Relaxed surfaces of Pd5In2Zn2 (P-3m1)

Miller indices refer to the conventional cell with roughly a = 4.5 Å, c = 8.2 Å. A slab's termination, or an adsorbate's site, needn't be the most stable one. Unless it was free, the lattice is the bulk crystal's, which may come from another functional.

A (0001) slab (8 In, 20 Pd and 8 Zn atoms), relaxed in r2SCAN:
36
Lattice="4.423 0 0 0 7.6608 0 0 0 31.0344" pbc="T T F"
Pd 0 7.619 7.744
In 0 2.597 8.03
In 2.211 6.177 7.954
Pd 2.211 1.237 9.099
Pd 0 5.054 9.106
Zn 2.211 3.767 9.991
Zn 0 7.649 10.231
Pd 2.211 6.302 10.722
Pd 0 2.57 10.753
Pd 2.211 1.206 11.876
Pd 0 5.13 11.911
Zn 2.211 3.799 12.58
Zn 0 0.004 12.745
Pd 0 2.566 13.638
Pd 2.211 6.359 13.628
In 2.211 1.272 14.52
In 0 5.107 14.546
Pd 0 0.01 15.532
Pd 2.211 3.821 15.503
In 0 2.558 16.514
In 2.211 6.384 16.489
Pd 2.211 1.264 17.396
Pd 0 5.132 17.406
Zn 2.211 3.827 18.289
Zn 0 0.031 18.454
Pd 2.211 6.361 19.123
Pd 0 2.625 19.159
Pd 2.211 1.26 20.281
Pd 0 5.189 20.312
Zn 2.211 3.842 20.803
Zn 0 0.063 21.044
Pd 0 2.594 21.935
Pd 2.211 6.437 21.929
In 2.211 1.233 23.004
In 0 5.314 23.081
Pd 2.211 3.872 23.291

A (0001) slab (4 In, 10 Pd and 4 Zn atoms), relaxed in r2SCAN with the first 8 atoms held:
18
Lattice="4.423 0 0 -2.2115 3.8304 0 0 0 30.0595" pbc="T T F"
Pd 2.211 1.277 11.904
Zn 0 0 12.635
Pd 0 2.554 13.61
In 2.211 1.277 14.542
Pd 0 0 15.517
In 0 2.554 16.492
Pd 2.211 1.277 17.424
Zn 0 0 18.399
Pd 0 0 7.585
In 0 2.554 7.977
Pd 2.211 1.277 9.077
Zn 0 0 10.107
Pd 0 2.554 10.739
Pd 0 2.554 19.133
Pd 2.211 1.277 20.306
Zn 0 0 21.002
Pd 0 2.554 21.904
In 2.211 1.277 22.991

A (01-13) slab (10 In, 25 Pd and 10 Zn atoms), relaxed in r2SCAN:
45
Lattice="4.423 0 0 -2.2115 14.2029 0 0 0 23.5054" pbc="T T F"
In 2.213 12.636 6.86
In 2.212 9.381 6.953
Zn 0 1.851 7.338
Pd 0.001 10.956 7.274
Pd 0.001 14.194 7.308
Zn 2.211 6.345 7.367
Pd 0.001 7.903 7.432
Pd 2.211 3.319 7.51
Pd 0 5.013 7.474
Pd 2.212 8.024 9.387
Pd 2.212 10.916 9.442
In 0 12.491 9.448
Pd 2.211 14.098 9.377
In 2.211 1.581 9.458
Pd 0 3.238 9.582
Zn 2.212 4.907 9.554
Zn 0 9.397 9.582
Pd 0 6.406 9.782
In 0 1.435 11.682
Pd 0.001 11.02 11.657
Zn 2.212 12.404 11.682
Pd 0.001 14.023 11.696
Pd 2.211 3.099 11.753
In 0 4.763 11.823
Pd 2.211 6.378 11.809
Zn 0 7.997 11.823
Pd 2.211 9.381 11.848
Pd 2.212 13.995 13.724
Pd 0 2.96 13.923
Zn 2.212 11.004 13.923
Zn 2.211 1.291 13.952
In 2.212 4.617 14.048
Pd 0 6.303 14.128
In 2.212 7.91 14.058
Pd 0 9.485 14.064
Pd 0 12.377 14.119
Pd 0 1.185 16.031
Pd 2.212 2.879 15.996
Pd 2.211 12.498 16.073
Zn 0 14.056 16.138
Zn 0 4.347 16.167
Pd 2.21 6.207 16.198
Pd 2.21 9.445 16.231
In -0.002 7.765 16.645
In -0.001 11.02 16.553

A (11-20) slab (10 In, 25 Pd and 10 Zn atoms), relaxed in r2SCAN:
45
Lattice="7.6608 0 0 0 8.3472 0 0 0 23.1859" pbc="T T F"
In 6.364 0.934 6.849
In 1.297 7.413 6.849
Pd 3.83 0 7.173
Pd 1.247 1.903 7.263
Zn 3.777 2.826 7.331
Pd 6.355 3.587 7.342
Pd 1.305 4.76 7.342
Zn 3.884 5.521 7.331
Pd 6.414 6.445 7.263
Pd 0 0 9.307
Pd 5.194 1.835 9.349
Pd 2.467 6.512 9.349
In 2.568 0.964 9.356
Zn 0.044 2.843 9.397
Zn 7.616 5.504 9.397
In 5.093 7.383 9.356
Pd 2.569 3.627 9.481
Pd 5.092 4.72 9.481
Pd 3.83 0 11.593
In 6.428 0.932 11.593
Pd 1.333 1.916 11.593
Zn 3.929 2.855 11.593
Pd 6.439 3.563 11.593
Pd 1.222 4.784 11.593
Zn 3.732 5.492 11.593
Pd 6.328 6.431 11.593
In 1.232 7.415 11.593
Pd 2.569 3.627 13.705
Pd 5.092 4.72 13.705
In 2.568 0.964 13.83
Pd 5.194 1.835 13.837
Zn 0.044 2.843 13.789
Zn 7.616 5.504 13.789
Pd 2.467 6.512 13.837
In 5.093 7.383 13.83
Pd 0 0 13.878
Pd 6.355 3.587 15.844
Pd 1.305 4.76 15.844
Pd 1.247 1.903 15.923
Zn 3.777 2.826 15.855
Zn 3.884 5.521 15.855
Pd 6.414 6.445 15.923
Pd 3.83 0 16.013
In 6.364 0.934 16.337
In 1.297 7.413 16.337

A (01-12) slab (8 In, 20 Pd and 8 Zn atoms), relaxed in r2SCAN with the first 14 atoms held:
36
Lattice="4.423 0 0 0 11.3297 0 0 0 25.1821" pbc="T T F"
In 2.211 9.748 10.584
Pd 0 0 10.866
In 2.211 1.582 11.147
Pd 0 3.132 11.457
Zn 2.211 4.713 11.739
Pd 0 6.115 12.185
Pd 2.211 7.804 12.368
Zn 0 9.207 12.814
Pd 2.211 10.788 13.096
In 0 1.008 13.406
Pd 2.211 2.59 13.688
In 0 4.172 13.969
Pd 2.211 5.722 14.279
Zn 0 7.303 14.561
In 0 7.174 7.515
Zn 0 4.064 7.614
Pd 2.211 5.68 7.736
In 0 10.319 7.968
Pd 2.211 8.672 8.112
Pd 2.211 0.365 8.709
Zn 0 1.894 8.97
Pd 2.211 3.335 9.107
Pd 0 5.352 9.66
Zn 2.211 6.722 10.057
Pd 0 8.225 10.268
Pd 2.211 8.587 15.025
Pd 0 10.297 15.055
Zn 2.211 0.454 15.436
Pd 0 2.225 15.922
Pd 0 5.415 16.376
In 2.211 3.723 16.533
Pd 0 8.342 16.995
In 2.211 6.815 17.147
Zn 2.211 9.874 17.301
Pd 0 11.162 17.528
Pd 2.211 1.336 17.674
